Relaxed crystal structures

BaUIr2 (R-3m), relaxed in HSE06:
{"group": "R-3m", "cell": {"a": 4.48, "c": 18.379}, "sites": [["Ba", "3a", 0, 0, 0], ["U", "3b", 0, 0, 0.5], ["Ir", "6c", 0, 0, 0.2045]]}
